Relaxed structures from a DFT study of interstitial H near the interface of amorphous SiO2 on amorphous InGaZnO4 (model 2)

They can include metastable forms and reference structures, such as a clean host or a free molecule. Learned potentials proposed many of the starting structures, and made any amorphous part.

A periodic cell (Ga20HIn20O150Si35Zn20, charge +1, net moment 2 μB), relaxed in r2SCAN:
246
Lattice="11 0 0 0 11 0 0 0 26.7144" pbc="T T T"
In 8.372 5.747 0.049
O 1.428 7.006 0.025
Zn 8.979 0.933 0.207
O 7.003 1.303 0.17
O 3.485 9.042 0.223
Zn 10.562 3.362 0.522
O 7.2 3.866 0.467
O 6.771 6.958 0.753
O 9.856 7.564 1.058
O 7.069 9.5 1.121
O 9.883 10.446 1.084
Ga 2.58 10.595 1.125
Zn 6.136 0.191 1.489
Zn 0.12 6.149 1.505
Zn 2.723 7.723 1.455
Zn 2.203 2.682 1.647
O 9.43 2.268 1.672
O 4.007 6.361 1.701
O 1.435 9.203 1.779
O 0.834 4.193 1.896
O 4.266 10.987 1.86
O 9.04 5.168 1.994
O 1.635 0.916 2.147
Zn 10.605 0.844 2.418
In 8.885 9.024 2.384
In 7.833 3.341 2.493
In 5.832 6.696 2.587
O 1.529 6.835 2.82
O 3.465 3.375 2.861
O 6.53 1.832 3.217
In 2.949 5.311 3.264
O 7.678 7.547 3.525
H 10.471 8.528 3.519
O 6.712 5.037 3.578
Ga 1.16 8.624 3.641
Ga 4.445 10.205 3.551
O 8.933 10.876 3.59
Ga 8.612 5.845 3.7
O 3.276 8.796 3.703
In 0.01 3.935 3.836
O 6.285 10.13 3.78
Zn 4.763 2.403 3.888
O 0.164 1.88 4.184
Zn 1.916 1.014 4.272
O 8.968 3.894 4.332
O 10.361 6.083 4.325
O 4.478 6.371 4.397
Ga 7.288 0.605 4.457
O 3.844 0.682 4.503
O 0.894 10.258 4.679
Zn 10.154 0.273 5.079
O 1.676 4.72 5.063
Zn 6.854 8.635 5.113
Ga 5.75 5.167 5.269
Ga 3.557 7.814 5.371
O 4.568 3.676 5.467
O 1.582 7.876 5.484
O 8.635 1.313 5.656
O 4.919 9.078 5.886
Ga 2.814 3.667 6.122
O 6.556 6.771 6.148
O 8.227 9.557 6.124
O 6.201 0.986 6.198
In 0.244 6.334 6.207
O 2.347 1.864 6.28
In 9.01 3.319 6.401
O 7.002 4.259 6.405
In 4.266 0.125 6.51
Ga 1.009 9.574 6.489
O 10.896 0.099 6.915
O 3.784 6.797 6.956
O 9.469 5.385 7.061
Zn 7.862 0.382 7.31
Zn 6.151 2.711 7.261
Ga 7.667 5.846 7.333
O 2.622 9.942 7.263
Ga 0.863 1.585 7.405
O 10.875 3.132 7.401
Zn 5.416 7.799 7.427
O 10.817 8.388 7.472
Ga 8.98 8.848 7.609
O 2.842 4.169 7.88
O 8.032 2.29 8.09
O 1.02 6.104 8.215
Ga 2.935 6.015 8.358
O 8.141 7.422 8.396
O 4.399 0.653 8.558
Zn 0.069 4.479 8.813
O 8.325 10.15 8.803
Zn 3.329 2.543 8.851
O 5.387 3.079 8.982
O 5.363 8.776 9.003
O 1.646 1.49 9.064
O 7.183 5.22 9.064
Ga 0.617 7.859 9.248
In 3.489 9.747 9.163
O 2.528 7.77 9.539
Ga 8.57 2.708 9.799
O 4.182 5.822 9.759
Ga 8.688 6.17 9.822
Ga 5.628 4.665 9.91
O 0.463 9.615 10.035
O 9.942 1.52 10.123
Zn 9.77 10.583 10.062
O 9.466 4.384 10.161
O 10.292 7.085 10.236
In 6.965 8.916 10.298
In 5.25 1.357 10.42
Ga 0.667 1.993 10.514
O 3.67 2.675 10.82
O 1.01 3.837 10.775
O 3.452 10.629 11.042
O 7.323 2.147 11.073
Ga 3.685 7.102 11.115
O 7.85 7.107 11.184
O 6.049 10.627 11.283
O 8.673 9.725 11.528
Ga 2.705 3.935 11.642
O 5.877 4.744 11.738
In 1.538 10.13 11.743
O 5.297 7.891 11.831
Zn 10.54 4.668 11.937
O 0.888 1.123 12.094
O 2.977 5.698 12.207
In 9.625 7.946 12.257
O 2.698 8.284 12.26
In 7.566 0.374 12.46
Zn 6.919 3.396 12.647
In 4.372 9.665 12.74
O 10.77 6.309 12.835
In 6.663 6.411 12.775
Zn 1.451 7.064 13.161
O 0.292 9.064 13.29
O 2.546 3.437 13.404
O 6.158 1.858 13.464
O 8.073 4.737 13.508
O 10.327 3.468 13.603
O 8.968 0.722 13.824
O 8.145 7.568 13.833
O 2.426 10.501 13.788
In 0.932 2.102 13.904
O 5.614 10.498 14.149
In 3.441 5.08 14.257
O 5.252 6.232 14.395
Si 1.123 9.86 14.479
Si 9.159 4.106 14.571
Si 5.6 1.01 14.742
O 0.153 0.082 14.976
O 2.151 6.517 15.053
Si 9.508 10.986 15.124
O 4.142 1.546 15.214
O 8.964 9.491 15.313
O 8.287 3.034 15.421
Si 8.149 8.109 15.358
O 4.006 8.251 15.597
O 1.637 2.483 15.737
O 9.837 5.034 15.736
Si 5.278 7.251 15.697
O 6.579 8.166 15.783
O 1.418 8.924 15.752
O 6.588 1.158 16.029
Si 2.504 7.771 16.042
Si 3.162 2.418 16.143
O 3.865 3.996 16.151
O 9.178 0.788 16.475
Si 7.976 1.861 16.484
O 8.834 7.238 16.514
O 5.074 6.236 16.943
Si 9.396 5.843 17.079
Si 4.66 4.75 17.418
O 2.54 7.493 17.616
O 3.188 1.946 17.672
O 5.945 3.898 17.792
O 8.262 5.059 17.923
O 7.976 2.413 17.997
O 10.57 6.189 18.138
O 0.772 0.78 18.401
Si 7.402 3.826 18.504
O 3.688 4.808 18.678
Si 2.044 1.761 18.797
Si 2.585 7.904 19.183
O 9.876 9.777 19.238
O 1.428 3.178 19.268
O 2.991 9.446 19.426
Si 10.868 0.051 19.55
Si 10.861 6.548 19.702
O 1.145 7.518 19.781
O 2.912 1.062 19.979
O 3.673 7.04 19.99
O 7.327 3.842 20.109
Si 3.821 5.452 20.17
O 9.936 1.143 20.329
O 9.695 7.43 20.424
O 0.121 5.141 20.483
Si 2.566 10.579 20.517
Si 9.293 8.994 20.584
O 0.967 10.501 20.62
Si 1.266 3.998 20.654
O 5.263 5.253 20.807
O 7.701 9.049 20.95
O 2.653 4.757 21.035
Si 6.505 4.417 21.384
O 7.754 0.546 21.844
Si 9.38 0.602 21.762
O 0.984 2.888 21.798
O 9.819 9.993 21.812
O 3.199 10.405 21.966
O 7.436 5.394 22.24
Si 7.244 10.018 22.203
O 5.883 3.206 22.254
O 5.662 9.815 22.344
O 10.015 1.531 22.92
Si 4.391 10.532 23.025
Si 0.446 2.257 23.172
O 8.77 7.449 23.335
O 4.849 1.038 23.367
O 9.749 5.11 23.421
Si 8.32 5.893 23.495
Si 5.322 2.553 23.6
O 7.88 9.797 23.693
O 1.367 1.181 23.992
O 3.977 3.299 24.191
O 0.458 3.444 24.262
O 1.114 5.949 24.387
Si 8.88 8.704 24.352
O 3.852 9.828 24.375
Si 10.874 4.91 24.531
O 6.482 2.692 24.737
O 10.35 9.175 24.777
O 7.597 5.62 24.886
O 3.388 7.268 24.986
Si 2.225 6.274 25.522
Si 4.064 8.669 25.47
Si 1.19 1.204 25.614
O 5.659 8.56 25.646
Si 3.508 3.397 25.729
O 8.2 8.262 25.78
O 2.889 4.857 26.029
O 10.74 1.692 26.149
O 10.3 4.922 26.08
O 2.33 2.321 26.237
O 1.575 10.769 26.251
Si 6.384 2.739 26.355
O 4.772 2.955 26.671
Si 6.869 8.383 26.671
In 0.053 9.001 26.693

A periodic cell (Ga20HIn20O150Si35Zn20, charge +1), relaxed in r2SCAN:
246
Lattice="11 0 0 0 11 0 0 0 26.7144" pbc="T T T"
O 6.886 1.306 0.088
O 1.236 6.963 0.056
Zn 8.896 1.081 0.189
In 0.002 9.14 0.179
O 3.569 9.075 0.18
Zn 10.609 3.341 0.53
O 7.157 3.805 0.542
O 6.68 6.798 0.714
Zn 5.771 0.033 0.88
O 6.739 9.389 0.877
O 9.621 10.513 1.008
Ga 2.532 10.566 1.134
Zn 2.737 7.614 1.291
Zn 0.1 6.05 1.564
O 9.407 2.339 1.7
Zn 2.267 2.616 1.667
O 3.988 6.248 1.707
O 9.927 7.946 1.74
O 4.189 0.081 1.825
O 1.466 9.185 1.806
O 0.848 4.124 1.881
O 9.125 5.383 1.926
O 1.551 0.897 2.105
In 8.309 9.391 2.363
Zn 10.492 0.793 2.471
In 7.916 3.467 2.639
In 5.756 6.698 2.602
H 10.332 7.896 2.628
O 1.435 6.793 2.887
O 3.361 3.356 2.992
In 2.916 5.344 3.297
O 6.57 2.09 3.408
O 7.48 7.706 3.418
Ga 4.572 10.261 3.492
O 6.851 5.144 3.606
O 8.925 10.953 3.561
Ga 8.659 6.093 3.688
Ga 1.588 8.537 3.654
O 3.518 8.755 3.663
O 6.401 10.243 3.688
In 0.179 3.688 3.839
Zn 4.751 2.446 3.961
Zn 1.909 0.841 4.232
O 0.179 1.705 4.228
O 9.239 4.168 4.327
O 4.507 6.328 4.419
O 3.854 0.65 4.468
Ga 7.315 0.765 4.491
O 10.034 6.942 4.519
O 0.908 10.032 4.576
O 1.6 4.716 5.079
Zn 6.922 8.7 5.141
Zn 10.068 0.15 5.171
Ga 5.811 5.186 5.295
O 4.583 3.727 5.514
O 1.806 7.803 5.507
Ga 3.735 7.789 5.457
O 8.646 1.445 5.654
O 5.053 9.092 5.898
Ga 2.813 3.673 6.138
In 0.207 6.421 6.15
O 6.659 6.792 6.12
O 8.34 9.647 6.073
O 6.196 1.005 6.212
O 2.408 1.854 6.265
In 9.083 3.334 6.399
O 7.078 4.269 6.376
Ga 1.098 9.536 6.436
In 4.295 0.156 6.508
O 0.019 0.04 6.896
O 3.977 6.757 7.017
O 9.557 5.35 7.13
O 2.715 9.905 7.22
Zn 7.903 0.466 7.311
Zn 6.209 2.739 7.268
Ga 7.754 5.856 7.309
Ga 0.923 1.548 7.394
O 10.949 3.101 7.374
O 10.885 8.382 7.423
Zn 5.58 7.8 7.477
Ga 9.06 8.897 7.563
O 2.848 4.179 7.886
O 8.076 2.342 8.12
O 1.073 6.143 8.167
O 8.219 7.458 8.338
Ga 2.981 6.026 8.353
O 4.43 0.665 8.567
Zn 0.062 4.529 8.712
O 8.39 10.182 8.766
Zn 3.362 2.56 8.855
O 5.422 3.104 8.979
O 7.2 5.294 9.04
O 5.435 8.807 9.019
O 1.693 1.48 9.062
Ga 0.67 7.865 9.217
In 3.545 9.757 9.153
O 2.583 7.787 9.522
Ga 8.613 2.738 9.816
O 4.192 5.811 9.783
Ga 8.728 6.21 9.8
Ga 5.668 4.689 9.898
O 0.515 9.624 10.005
Zn 9.835 10.609 10.029
O 9.981 1.544 10.13
O 9.5 4.421 10.144
O 10.337 7.111 10.216
In 7.036 8.972 10.294
In 5.287 1.377 10.417
Ga 0.711 2.017 10.497
O 3.705 2.682 10.825
O 1.049 3.85 10.781
O 3.498 10.628 11.038
O 7.363 2.177 11.089
Ga 3.718 7.11 11.118
O 7.89 7.148 11.164
O 6.098 10.654 11.29
O 8.732 9.763 11.508
Ga 2.74 3.945 11.637
O 5.924 4.768 11.725
In 1.577 10.14 11.722
O 5.323 7.9 11.839
Zn 10.582 4.692 11.906
O 0.923 1.13 12.076
O 3.002 5.708 12.214
In 9.667 7.971 12.24
O 2.721 8.291 12.252
In 7.624 0.414 12.444
Zn 6.929 3.415 12.659
In 4.405 9.673 12.736
O 10.791 6.324 12.828
In 6.7 6.437 12.759
Zn 1.482 7.061 13.143
O 0.318 9.085 13.272
O 2.584 3.437 13.402
O 6.183 1.862 13.468
O 8.088 4.76 13.515
O 10.348 3.488 13.586
O 9.01 0.737 13.827
O 8.176 7.597 13.819
O 2.458 10.508 13.776
In 0.95 2.118 13.875
In 3.475 5.083 14.246
O 5.635 10.492 14.159
O 5.286 6.23 14.39
Si 1.155 9.869 14.462
Si 9.18 4.116 14.559
Si 5.623 1.006 14.739
O 0.187 0.083 14.98
O 2.179 6.513 15.045
Si 9.544 10.995 15.126
O 4.162 1.534 15.217
Si 8.18 8.12 15.35
O 8.982 9.508 15.321
O 8.305 3.036 15.398
O 4.037 8.242 15.609
O 1.642 2.473 15.719
O 9.852 5.024 15.745
Si 5.309 7.24 15.695
O 1.449 8.925 15.732
O 6.613 8.149 15.792
O 6.613 1.157 16.027
Si 2.528 7.769 16.028
Si 3.166 2.406 16.125
O 3.875 3.981 16.137
O 9.21 0.802 16.475
Si 8.001 1.867 16.466
O 8.885 7.252 16.499
O 5.099 6.216 16.937
Si 9.39 5.84 17.072
Si 4.65 4.74 17.406
O 2.536 7.49 17.605
O 3.17 1.928 17.658
O 5.909 3.872 17.837
O 8.21 5.082 17.885
O 7.993 2.431 17.977
O 10.54 6.149 18.17
O 0.753 0.754 18.433
Si 7.394 3.829 18.487
O 3.631 4.825 18.631
Si 2.033 1.743 18.785
Si 2.568 7.9 19.168
O 1.412 3.159 19.259
O 9.886 9.739 19.308
O 2.969 9.443 19.415
Si 10.867 0.027 19.595
Si 10.858 6.52 19.72
O 1.129 7.509 19.768
O 2.914 1.058 19.969
O 3.647 7.037 19.991
O 7.353 3.831 20.099
Si 3.797 5.446 20.125
O 9.917 1.098 20.384
O 0.136 5.12 20.51
O 9.709 7.388 20.484
Si 2.579 10.576 20.513
Si 1.276 3.972 20.649
O 5.259 5.236 20.706
Si 9.321 8.952 20.656
O 0.982 10.507 20.669
O 2.667 4.726 21.022
O 7.736 8.995 21.055
Si 6.492 4.433 21.329
Si 9.408 0.556 21.833
O 1.007 2.852 21.791
O 9.854 9.948 21.89
O 3.259 10.396 21.942
O 7.791 0.482 21.997
O 7.386 5.471 22.16
O 5.868 3.257 22.25
Si 7.293 9.946 22.321
O 5.706 9.795 22.438
O 10.047 1.511 22.964
Si 4.42 10.556 23.025
Si 0.479 2.242 23.174
O 4.859 1.074 23.345
O 9.603 4.898 23.403
O 8.878 7.328 23.425
Si 8.258 5.821 23.462
Si 5.282 2.604 23.583
O 7.911 9.652 23.814
O 1.39 1.168 24.008
O 3.913 3.317 24.164
O 0.504 3.449 24.247
O 0.896 5.994 24.356
O 3.879 9.882 24.389
Si 10.761 4.844 24.498
Si 8.927 8.566 24.464
O 6.412 2.774 24.748
O 7.449 5.555 24.809
O 3.123 7.348 24.939
O 10.367 9.045 24.956
O 5.58 8.245 25.434
Si 4 8.641 25.402
Si 2.013 6.305 25.483
Si 1.164 1.203 25.623
Si 3.415 3.449 25.69
O 2.74 4.895 25.936
O 8.219 8.047 25.88
O 10.183 4.853 26.046
O 10.707 1.708 26.124
O 2.3 2.324 26.236
O 1.519 10.761 26.266
Si 6.285 2.779 26.363
Si 6.736 8.147 26.535
O 4.685 3.057 26.662
In 8.217 5.542 26.688

A periodic cell (Ga20HIn20O150Si35Zn20, net moment 1 μB), relaxed in r2SCAN:
246
Lattice="11 0 0 0 11 0 0 0 26.7144" pbc="T T T"
O 1.272 6.976 0.04
O 6.884 1.237 0.101
In 0.072 9.204 0.081
Zn 8.906 1.069 0.221
O 3.544 9.077 0.168
Zn 10.626 3.359 0.556
O 7.123 3.737 0.557
H 9.233 7.646 0.645
O 6.725 6.77 0.69
O 6.804 9.348 0.911
O 9.686 10.518 1.03
Zn 5.838 10.99 1.034
Ga 2.541 10.568 1.154
Zn 2.725 7.624 1.312
O 9.871 7.867 1.342
O 9.405 2.342 1.697
Zn 2.252 2.644 1.695
Zn 0.048 6.149 1.659
O 4.006 6.275 1.704
O 1.43 9.197 1.795
O 4.195 0.04 1.864
O 0.851 4.154 1.888
O 9.094 5.367 1.927
O 1.565 0.911 2.098
In 8.429 9.347 2.392
Zn 10.507 0.812 2.483
In 5.779 6.707 2.598
In 7.918 3.451 2.675
O 1.437 6.803 2.895
O 3.407 3.378 2.967
In 2.927 5.354 3.292
O 6.564 2.058 3.396
O 7.528 7.698 3.408
Ga 4.549 10.229 3.548
O 6.84 5.141 3.618
O 8.929 10.952 3.569
Ga 8.668 6.077 3.712
Ga 1.507 8.538 3.655
O 3.454 8.753 3.675
O 6.387 10.229 3.692
In 0.189 3.719 3.863
Zn 4.753 2.44 3.965
Zn 1.903 0.838 4.233
O 0.186 1.72 4.229
O 9.227 4.158 4.344
O 4.506 6.338 4.427
O 3.838 0.656 4.479
Ga 7.303 0.743 4.498
O 10.025 6.916 4.564
O 0.873 10.046 4.586
O 1.629 4.729 5.102
Zn 6.912 8.695 5.133
Zn 10.076 0.178 5.179
Ga 5.806 5.191 5.299
Ga 3.698 7.79 5.45
O 4.599 3.712 5.536
O 1.77 7.819 5.525
O 8.632 1.443 5.658
O 5.022 9.102 5.878
O 6.652 6.804 6.133
O 8.311 9.648 6.088
O 6.18 1.003 6.223
Ga 2.826 3.673 6.153
In 0.212 6.402 6.171
O 2.417 1.851 6.304
In 9.074 3.333 6.412
O 7.075 4.282 6.393
Ga 1.081 9.531 6.449
In 4.265 0.177 6.523
O 0.007 0.042 6.918
O 3.95 6.775 7.027
O 9.547 5.345 7.192
O 2.694 9.914 7.239
Zn 7.881 0.464 7.312
Zn 6.187 2.748 7.264
Ga 7.739 5.864 7.33
Ga 0.921 1.545 7.415
O 10.938 3.091 7.396
Zn 5.554 7.824 7.464
O 10.872 8.383 7.455
Ga 9.049 8.896 7.567
O 2.855 4.177 7.904
O 8.063 2.339 8.129
O 1.071 6.143 8.202
Ga 2.977 6.02 8.365
O 8.204 7.471 8.37
O 4.417 0.667 8.588
Zn 0.021 4.542 8.704
O 8.382 10.187 8.777
Zn 3.354 2.556 8.872
O 5.422 3.101 8.995
O 5.424 8.81 9.025
O 1.682 1.476 9.091
O 7.189 5.299 9.065
Ga 0.663 7.862 9.234
In 3.533 9.757 9.164
O 2.579 7.792 9.555
Ga 8.603 2.742 9.82
O 4.181 5.806 9.803
Ga 8.721 6.21 9.815
Ga 5.655 4.685 9.913
O 0.514 9.62 10.03
Zn 9.843 10.609 10.018
O 9.963 1.544 10.162
O 9.489 4.421 10.171
O 10.334 7.106 10.246
In 7.048 8.975 10.273
In 5.284 1.37 10.425
Ga 0.695 2.021 10.517
O 3.707 2.682 10.846
O 1.041 3.844 10.825
O 7.359 2.181 11.102
Ga 3.701 7.116 11.126
O 3.497 10.632 11.056
O 7.885 7.153 11.182
O 6.105 10.645 11.307
O 8.745 9.765 11.514
Ga 2.737 3.943 11.652
O 5.904 4.766 11.749
In 1.577 10.142 11.742
Zn 10.575 4.702 11.916
O 5.308 7.889 11.855
O 0.91 1.126 12.095
O 2.984 5.713 12.229
In 9.663 7.972 12.248
O 2.715 8.296 12.282
In 7.655 0.424 12.421
Zn 6.912 3.41 12.668
In 4.419 9.674 12.732
In 6.689 6.44 12.763
O 10.777 6.322 12.864
Zn 1.469 7.067 13.153
O 0.312 9.083 13.303
O 2.594 3.438 13.425
O 6.197 1.841 13.481
O 8.073 4.752 13.538
O 10.339 3.478 13.602
O 8.165 7.598 13.836
O 2.449 10.52 13.801
O 8.996 0.727 13.857
In 0.954 2.12 13.884
In 3.477 5.097 14.247
O 5.608 10.474 14.195
O 5.287 6.239 14.414
Si 1.152 9.872 14.484
Si 9.172 4.105 14.568
Si 5.623 0.992 14.747
O 0.181 0.081 15.01
O 2.176 6.515 15.066
Si 9.541 10.986 15.148
O 4.167 1.546 15.22
O 8.301 3.03 15.422
Si 8.174 8.116 15.365
O 8.986 9.498 15.353
O 4.035 8.245 15.645
O 1.64 2.474 15.735
Si 5.308 7.245 15.718
O 9.852 5.012 15.754
O 6.611 8.155 15.823
O 1.45 8.931 15.758
O 6.605 1.146 16.045
Si 2.523 7.769 16.046
Si 3.169 2.413 16.124
O 3.875 3.988 16.146
O 9.202 0.79 16.5
Si 7.994 1.855 16.478
O 8.874 7.238 16.513
O 5.102 6.22 16.962
Si 9.392 5.83 17.076
Si 4.65 4.741 17.413
O 2.526 7.479 17.624
O 3.178 1.929 17.658
O 5.911 3.874 17.842
O 8.223 5.07 17.904
O 7.984 2.417 17.991
O 10.551 6.146 18.164
O 0.751 0.75 18.41
Si 7.394 3.82 18.493
O 3.631 4.815 18.64
Si 2.029 1.74 18.77
O 1.403 3.155 19.242
Si 2.564 7.888 19.185
O 9.877 9.732 19.273
O 2.968 9.43 19.432
Si 10.855 0.023 19.563
Si 10.853 6.513 19.716
O 1.127 7.497 19.79
O 2.898 1.051 19.961
O 3.643 7.023 20.007
O 7.348 3.82 20.104
Si 3.788 5.43 20.136
O 9.901 1.093 20.347
O 0.119 5.108 20.502
O 9.694 7.385 20.46
Si 2.558 10.574 20.513
Si 1.259 3.957 20.638
Si 9.303 8.95 20.62
O 0.96 10.499 20.644
O 5.244 5.209 20.725
O 2.648 4.712 21.021
O 7.713 8.996 20.999
Si 6.497 4.428 21.337
Si 9.384 0.554 21.796
O 0.987 2.826 21.763
O 7.766 0.482 21.937
O 9.827 9.946 21.854
O 3.212 10.407 21.954
O 7.396 5.488 22.131
O 5.906 3.252 22.274
Si 7.258 9.949 22.261
O 5.67 9.799 22.358
O 10.02 1.505 22.931
Si 4.405 10.552 23.007
Si 0.456 2.229 23.154
O 4.86 1.066 23.316
O 9.62 4.929 23.373
Si 8.266 5.836 23.437
O 8.867 7.349 23.386
Si 5.297 2.585 23.591
O 7.861 9.656 23.755
O 1.363 1.159 23.99
O 3.934 3.309 24.158
O 0.488 3.445 24.21
O 0.913 5.978 24.363
Si 8.906 8.599 24.412
O 3.896 9.871 24.373
Si 10.762 4.844 24.487
O 6.421 2.716 24.764
O 7.447 5.549 24.772
O 3.143 7.345 24.91
O 10.335 9.12 24.881
Si 4 8.639 25.404
Si 2.038 6.304 25.484
O 5.58 8.251 25.456
Si 1.159 1.224 25.612
Si 3.423 3.439 25.685
O 8.208 8.068 25.826
O 2.783 4.899 25.923
O 10.156 4.825 26.016
O 10.703 1.717 26.119
O 2.284 2.343 26.205
O 1.551 10.786 26.249
Si 6.269 2.697 26.38
Si 6.747 8.138 26.54
O 4.674 2.999 26.657
In 8.175 5.417 26.664

A periodic cell (Ga20HIn20O150Si35Zn20, net moment 1 μB), relaxed in r2SCAN:
246
Lattice="11 0 0 0 11 0 0 0 26.7144" pbc="T T T"
O 1.229 6.955 0.048
O 6.87 1.294 0.068
Zn 8.883 1.068 0.184
O 3.553 9.064 0.171
In 10.991 9.131 0.172
Zn 10.6 3.328 0.53
O 7.142 3.797 0.533
O 6.67 6.795 0.707
Zn 5.771 0.038 0.909
O 6.732 9.388 0.87
O 9.611 10.502 0.998
Ga 2.518 10.56 1.131
Zn 2.723 7.608 1.3
Zn 0.091 6.035 1.579
O 9.385 2.325 1.681
Zn 2.248 2.615 1.686
O 3.977 6.243 1.707
O 9.918 7.929 1.72
O 4.174 0.069 1.825
O 1.453 9.178 1.801
O 0.836 4.112 1.869
O 9.112 5.37 1.926
O 1.533 0.891 2.09
In 8.304 9.38 2.366
Zn 10.475 0.795 2.472
In 7.907 3.459 2.643
In 5.743 6.701 2.607
H 10.329 7.897 2.605
O 1.423 6.79 2.89
O 3.373 3.355 2.982
In 2.911 5.338 3.305
O 6.56 2.07 3.393
O 7.474 7.699 3.419
Ga 4.557 10.249 3.496
O 6.833 5.136 3.606
O 8.918 10.947 3.558
Ga 8.65 6.084 3.696
Ga 1.572 8.533 3.659
O 3.503 8.745 3.661
O 6.389 10.233 3.684
In 0.178 3.698 3.856
Zn 4.747 2.438 3.962
Zn 1.896 0.832 4.223
O 0.172 1.702 4.225
O 9.221 4.164 4.33
O 4.497 6.321 4.432
O 3.838 0.645 4.463
Ga 7.305 0.754 4.487
O 10.018 6.945 4.528
O 0.894 10.03 4.579
O 1.611 4.72 5.102
Zn 6.91 8.691 5.141
Zn 10.066 0.153 5.17
Ga 5.808 5.178 5.297
O 4.593 3.706 5.532
O 1.797 7.806 5.515
Ga 3.724 7.78 5.463
O 8.634 1.435 5.653
O 5.038 9.089 5.902
Ga 2.818 3.664 6.149
In 0.21 6.405 6.144
O 6.652 6.788 6.133
O 8.32 9.642 6.082
O 6.182 0.998 6.212
O 2.413 1.841 6.289
In 9.075 3.325 6.397
O 7.076 4.268 6.388
Ga 1.087 9.527 6.442
In 4.273 0.162 6.508
O 0.007 0.032 6.906
O 3.965 6.759 7.035
O 9.553 5.343 7.161
O 2.7 9.904 7.232
Zn 7.885 0.457 7.305
Zn 6.19 2.736 7.263
Ga 7.745 5.851 7.323
Ga 0.919 1.537 7.405
O 10.935 3.082 7.387
O 10.879 8.374 7.437
Zn 5.569 7.804 7.48
Ga 9.055 8.889 7.562
O 2.848 4.166 7.901
O 8.066 2.332 8.122
O 1.072 6.141 8.187
Ga 2.976 6.009 8.364
O 8.211 7.46 8.358
O 4.423 0.658 8.577
Zn 0.022 4.54 8.684
O 8.386 10.178 8.772
Zn 3.357 2.544 8.865
O 5.423 3.094 8.991
O 5.429 8.798 9.034
O 1.681 1.469 9.081
O 7.193 5.292 9.06
Ga 0.668 7.855 9.224
In 3.539 9.75 9.157
O 2.583 7.783 9.549
Ga 8.607 2.738 9.812
O 4.181 5.795 9.802
Ga 8.724 6.207 9.811
Ga 5.659 4.678 9.909
O 0.52 9.615 10.016
Zn 9.848 10.604 10.012
O 9.966 1.54 10.156
O 9.496 4.418 10.157
O 10.337 7.106 10.237
In 7.053 8.975 10.278
In 5.285 1.362 10.419
Ga 0.699 2.018 10.509
O 3.706 2.673 10.839
O 1.046 3.839 10.822
O 3.503 10.626 11.049
O 7.363 2.18 11.097
Ga 3.706 7.11 11.122
O 7.889 7.15 11.178
O 6.11 10.643 11.308
O 8.75 9.764 11.51
Ga 2.743 3.939 11.647
O 5.909 4.762 11.744
In 1.581 10.137 11.732
Zn 10.581 4.697 11.909
O 5.312 7.884 11.857
O 0.913 1.121 12.087
O 2.987 5.708 12.226
In 9.668 7.969 12.244
O 2.717 8.292 12.275
In 7.661 0.426 12.418
Zn 6.916 3.406 12.666
In 4.42 9.671 12.73
In 6.694 6.436 12.761
O 10.781 6.319 12.855
Zn 1.474 7.06 13.146
O 0.314 9.082 13.293
O 2.601 3.43 13.419
O 6.199 1.839 13.48
O 8.077 4.75 13.534
O 10.344 3.479 13.6
O 8.171 7.594 13.833
O 2.452 10.517 13.792
O 9.002 0.729 13.853
In 0.957 2.117 13.876
In 3.481 5.09 14.243
O 5.608 10.472 14.195
O 5.291 6.23 14.411
Si 1.154 9.869 14.475
Si 9.175 4.105 14.567
Si 5.625 0.99 14.747
O 0.184 0.077 15.005
O 2.179 6.509 15.059
Si 9.544 10.986 15.145
O 4.17 1.542 15.222
O 8.985 9.499 15.349
O 8.304 3.029 15.419
Si 8.178 8.114 15.362
O 4.038 8.238 15.638
O 1.64 2.47 15.727
Si 5.311 7.239 15.714
O 1.452 8.925 15.748
O 9.851 5.012 15.756
O 6.615 8.149 15.818
O 6.609 1.145 16.043
Si 2.525 7.765 16.038
Si 3.168 2.409 16.122
O 3.874 3.984 16.145
O 9.206 0.791 16.497
Si 7.996 1.855 16.477
O 8.88 7.24 16.511
O 5.105 6.215 16.959
Si 9.388 5.829 17.077
Si 4.648 4.738 17.412
O 2.525 7.478 17.617
O 3.171 1.927 17.657
O 5.905 3.868 17.848
O 8.212 5.072 17.899
O 7.985 2.419 17.99
O 10.541 6.14 18.174
O 0.749 0.748 18.423
Si 7.39 3.82 18.494
O 3.625 4.82 18.636
Si 2.029 1.74 18.775
O 1.405 3.155 19.249
Si 2.56 7.891 19.176
O 9.883 9.728 19.296
O 2.964 9.434 19.419
Si 10.86 0.021 19.582
Si 10.853 6.512 19.723
O 1.122 7.503 19.781
O 2.905 1.053 19.962
O 3.637 7.029 20.002
O 7.349 3.824 20.106
Si 3.789 5.437 20.13
O 9.905 1.09 20.366
O 0.129 5.11 20.512
O 9.699 7.381 20.479
Si 2.569 10.574 20.511
Si 1.268 3.959 20.646
Si 9.312 8.946 20.646
O 5.252 5.228 20.707
O 0.972 10.502 20.659
O 2.659 4.713 21.022
O 7.726 8.991 21.037
Si 6.484 4.424 21.334
Si 9.394 0.552 21.817
O 0.998 2.83 21.774
O 9.844 9.946 21.875
O 3.246 10.399 21.94
O 7.777 0.476 21.971
O 5.856 3.244 22.243
O 7.372 5.466 22.162
Si 7.28 9.941 22.305
O 5.693 9.789 22.414
O 10.03 1.51 22.945
Si 4.412 10.547 23.021
Si 0.467 2.231 23.165
O 4.858 1.062 23.341
O 9.599 4.904 23.387
O 8.858 7.332 23.41
Si 8.25 5.82 23.463
Si 5.273 2.595 23.582
O 7.9 9.654 23.794
O 1.372 1.154 23.992
O 3.902 3.305 24.151
O 0.496 3.448 24.221
O 0.888 5.988 24.349
O 3.871 9.866 24.377
Si 10.752 4.839 24.491
Si 8.913 8.567 24.456
O 6.405 2.773 24.737
O 7.447 5.552 24.809
O 3.116 7.338 24.925
O 10.354 9.043 24.94
O 5.571 8.238 25.426
Si 3.99 8.629 25.4
Si 2.005 6.298 25.48
Si 1.152 1.192 25.614
Si 3.402 3.437 25.681
O 2.734 4.886 25.919
O 8.202 8.053 25.865
O 10.167 4.835 26.029
O 10.694 1.7 26.1
O 2.289 2.312 26.212
O 1.511 10.751 26.252
Si 6.275 2.77 26.357
Si 6.724 8.145 26.534
O 4.674 3.045 26.646
In 8.208 5.534 26.698
